Relaxed surfaces of Y3IrPd3 (R-3)

Miller indices refer to the conventional cell with roughly a = 13.2 Å, c = 5.6 Å. A slab's termination, or an adsorbate's site, needn't be the most stable one. Unless it was free, the lattice is the bulk crystal's, which may come from another functional.

A (11-20) slab (4 Ir, 12 Pd and 12 Y atoms), relaxed in r2SCAN:
28
Lattice="5.7762 0 0 1.9254 7.5544 0 0 0 28.3219" pbc="T T F"
Pd 2.538 4.265 8.006
Y 5.392 4.11 8.462
Pd 5.245 1.123 8.933
Y 2.385 1.887 9.41
Pd 5.445 6.652 9.914
Y 2.515 6.199 10.01
Ir 1.01 3.931 10.831
Ir 3.859 3.898 10.765
Y 5.259 1.636 11.66
Pd 2.212 0.623 12
Y 5.206 5.58 12.54
Pd 2.212 6.285 13.002
Y 2.472 3.337 13.236
Pd 4.15 0.623 14.09
Pd 5.477 3.154 14.232
Y 1.379 0.44 15.086
Pd 3.564 5.046 15.32
Y 6.346 5.752 15.782
Pd 1.638 3.154 16.322
Y 4.368 2.142 16.661
Ir 4.766 7.401 17.491
Ir 1.918 7.434 17.557
Y 3.261 5.133 18.311
Pd 6.108 4.68 18.408
Y 1.466 1.89 18.912
Pd 4.381 2.655 19.389
Y 6.16 7.221 19.86
Pd 3.238 7.067 20.316

A (4-3-11) slab (16 Ir, 48 Pd and 48 Y atoms), relaxed in r2SCAN:
112
Lattice="12.2371 0 0 1.3952 16.901 0 0 0 26.3426" pbc="T T F"
Ir 11.506 15.746 7.995
Pd 5.317 5.061 8.511
Pd 7.024 0.812 8.592
Y 0.788 2.443 8.576
Pd 7.835 9.217 8.629
Y 1.562 10.95 8.561
Pd 6.11 13.522 8.557
Pd 10.937 12.428 8.775
Pd 10.1 4.033 8.88
Y 3.321 7.224 8.882
Y 3.976 15.647 8.933
Y 9.062 14.892 8.969
Y 4.567 2.156 9.135
Y 8.018 6.363 9.053
Y 5.361 10.658 9.072
Ir 1.424 16.818 9.053
Ir 0.81 8.436 9.156
Y 9.71 1.184 9.303
Pd 2.674 4.452 9.316
Y 10.545 9.644 9.293
Pd 7.421 3.45 9.44
Pd 8.242 11.886 9.386
Pd 3.474 12.846 9.424
Y 12.154 5.837 9.579
Y 12.848 14.187 9.748
Pd 6.579 16.132 9.898
Pd 5.805 7.837 10.003
Ir 2.331 1.107 10.419
Ir 3.106 9.583 10.404
Pd 11.609 3.033 11.013
Pd 10.033 7.363 10.962
Pd 12.354 11.428 11.023
Pd 10.76 15.807 11.124
Y 5.336 4.885 11.223
Y 6.133 13.296 11.243
Pd 2.317 6.335 11.45
Y 7.021 1.082 11.532
Y 7.8 9.511 11.514
Pd 3.017 14.729 11.541
Y 9.825 12.668 11.637
Y 9.095 4.242 11.653
Y 12.192 0.231 11.789
Ir 5.28 10.674 11.846
Ir 4.508 2.263 11.89
Y 12.921 8.685 11.854
Y 2.022 3.538 11.983
Pd 7.445 6.659 12.077
Y 2.768 11.93 12.072
Pd 8.172 15.122 12.086
Pd 11.872 5.563 12.373
Y 5.178 16.487 12.417
Pd 9.723 1.462 12.53
Y 4.425 8.07 12.504
Pd 10.466 9.898 12.561
Pd 12.529 13.962 12.564
Ir 6.782 3.416 13.162
Ir 7.548 11.806 13.181
Pd 1.801 1.259 13.778
Pd 3.864 5.324 13.781
Y 9.905 7.152 13.839
Pd 4.607 13.759 13.812
Y 10.547 15.635 13.926
Pd 2.458 9.659 13.97
Pd 6.157 0.1 14.257
Y 11.562 3.291 14.27
Pd 6.885 8.563 14.265
Y 12.308 11.684 14.36
Ir 9.05 4.548 14.497
Y 1.409 6.536 14.489
Ir 9.822 12.958 14.453
Y 2.138 14.991 14.553
Y 4.505 2.553 14.705
Y 5.235 10.979 14.69
Pd 11.313 0.492 14.802
Y 6.53 5.71 14.828
Y 7.309 14.14 14.811
Pd 12.013 8.886 14.893
Y 8.197 1.925 15.099
Y 8.994 10.336 15.119
Pd 4.965 16.316 15.219
Pd 1.976 3.793 15.319
Pd 2.721 12.189 15.33
Pd 4.297 7.858 15.38
Ir 11.224 5.639 15.939
Ir 11.999 14.114 15.923
Pd 8.525 7.385 16.339
Pd 9.146 15.99 16.445
Y 1.482 1.034 16.595
Y 2.176 9.384 16.763
Pd 10.856 2.376 16.919
Pd 6.909 11.772 16.903
Pd 6.088 3.335 16.957
Y 3.785 5.577 17.05
Pd 11.656 10.769 17.027
Y 4.62 14.038 17.04
Ir 1.283 6.786 17.187
Y 9.763 13.066 17.207
Y 8.969 4.563 17.271
Y 6.312 8.859 17.289
Ir 2.064 15.304 17.29
Y 5.268 0.329 17.374
Y 11.749 16.476 17.41
Y 11.009 7.997 17.461
Pd 4.23 11.188 17.463
Pd 3.393 2.793 17.568
Pd 6.495 6.005 17.714
Pd 8.22 1.7 17.785
Y 0.531 4.272 17.781
Pd 9.013 10.16 17.831
Y 1.305 12.779 17.767
Pd 7.306 14.409 17.75
Ir 4.219 16.376 18.348

A (14-50) slab (10 Ir, 30 Pd and 30 Y atoms), relaxed in r2SCAN:
70
Lattice="5.7762 0 0 1.9254 19.9871 0 0 0 25.9835" pbc="T T F"
Pd 5.935 9.188 7.568
Pd 3.307 5.183 7.789
Y 4.29 11.699 7.8
Y 6.848 14.442 7.874
Y 4.561 2.251 8.019
Y 3.533 17.621 8.123
Pd 1.729 2.906 8.175
Pd 6.362 17.289 8.169
Ir 2.065 19.92 8.162
Ir 3.011 0.012 8.251
Pd 1.507 11.527 8.35
Y 6.147 5.838 8.362
Y 3.308 8.184 8.406
Pd 3.953 14.546 8.396
Pd 5.379 12.728 10.106
Pd 2.208 16.001 10.136
Y 1.432 1.134 10.307
Y 6.235 9.532 10.268
Pd 3.448 10.485 10.316
Ir 1.823 7.037 10.415
Y 6.402 18.91 10.369
Pd 6.089 3.84 10.5
Y 3.256 4.595 10.455
Ir 4.757 7.038 10.467
Y 2.427 13.13 10.822
Y 5.215 15.57 10.915
Pd 4.197 1.732 10.988
Pd 3.608 18.305 11.1
Y 3.238 8.369 12.443
Y 6.275 5.89 12.603
Pd 2.245 3.042 12.674
Pd 2.192 10.994 12.867
Y 5.228 11.841 12.89
Pd 7.457 19.785 12.873
Ir 3.851 14.276 12.992
Ir 6.739 14.276 12.992
Pd 6.021 8.768 13.11
Y 2.474 16.712 13.094
Pd 5.509 17.559 13.117
Pd 3.532 5.524 13.309
Y 5.278 2.676 13.381
Y 2.538 0.197 13.54
Pd 4.093 10.248 14.884
Pd 1.579 6.833 14.996
Y 2.487 12.983 15.068
Y 5.275 15.423 15.161
Ir 1.019 1.528 15.517
Y 2.52 3.97 15.529
Pd 5.464 4.726 15.483
Ir 3.954 1.529 15.569
Y 1.3 9.643 15.615
Y 4.344 7.432 15.676
Pd 4.254 18.067 15.668
Y 7.242 19.021 15.715
Pd 5.494 12.552 15.847
Pd 2.323 15.825 15.878
Y 2.468 0.382 17.577
Y 5.405 2.727 17.622
Pd 3.748 14.007 17.587
Pd 6.195 17.026 17.633
Ir 2.765 8.553 17.732
Pd 4.047 5.66 17.809
Ir 5.636 8.633 17.821
Pd 1.34 11.264 17.814
Y 4.168 10.932 17.861
Y 1.215 6.315 17.964
Y 6.63 14.111 18.11
Pd 2.469 3.383 18.195
Y 3.411 16.854 18.184
Pd 7.542 19.365 18.415

A (3-2-12) slab (10 Ir, 30 Pd and 30 Y atoms), relaxed in r2SCAN:
70
Lattice="8.4792 0 0 2.6232 14.0602 0 0 0 25.9012" pbc="T T F"
Pd 3.322 2.352 7.664
Y 2.434 11.281 7.816
Y 5.824 0.712 7.851
Pd 5.743 3.654 8.142
Y 7.643 8.685 8.069
Y 3.29 5.461 8.241
Pd 2 8.149 8.223
Pd 5.572 10.799 8.34
Ir 5.79 6.63 8.398
Ir 10.953 14.012 8.382
Y 8.964 2.701 8.49
Pd 8.824 5.876 8.474
Pd 8.111 11.974 8.549
Y 5.174 13.586 8.743
Y 4.317 8.603 9.87
Pd 9.7 10.092 10.034
Pd 6.695 1.949 10.337
Y 6.799 5.037 10.281
Y 3.752 2.601 10.388
Pd 3.824 11.432 10.43
Pd 1.469 4.388 10.631
Ir 6.952 7.923 10.608
Ir 1.23 1.034 10.656
Y 10.003 13.199 10.745
Pd 7.261 13.882 10.691
Pd 3.988 5.87 10.994
Y 9.649 7.265 10.977
Y 7.003 10.725 10.97
Y 8.427 2.657 12.546
Pd 5.584 3.859 12.487
Y 4.963 13.185 12.519
Pd 8.206 5.501 12.848
Pd 4.788 10.075 12.788
Y 2.02 10.485 12.805
Ir 2.623 1.884 12.951
Ir 8.174 8.914 12.951
Y 5.85 7.342 13.096
Pd 3.082 7.753 13.113
Pd 8.143 12.327 13.053
Y 5.299 1.11 13.355
Y 2.906 4.642 13.382
Pd 10.764 13.968 13.414
Y 9.346 7.102 14.931
Y 6.7 10.562 14.924
Pd 3.882 11.957 14.907
Ir 4.016 2.733 15.245
Pd 9.088 3.945 15.21
Y 6.346 4.629 15.156
Ir 9.397 9.904 15.294
Pd 6.401 13.44 15.27
Y 1.494 1.166 15.514
Pd 4.046 6.395 15.471
Pd 7.031 1.818 15.564
Y 9.55 12.79 15.62
Pd 6.649 7.736 15.867
Y 3.553 9.225 16.031
Y 2.695 4.241 17.158
Y 4.762 1.066 17.411
Pd 8.238 5.853 17.352
Pd 7.525 11.952 17.427
Ir 5.396 3.815 17.519
Ir 10.558 11.198 17.503
Pd 2.298 7.029 17.561
Pd 5.87 9.678 17.678
Y 4.58 12.366 17.66
Pd 7.983 0.113 17.759
Y 8.706 9.142 17.832
Y 7.902 3.055 18.05
Y 5.435 6.547 18.085
Pd 1.925 1.415 18.237
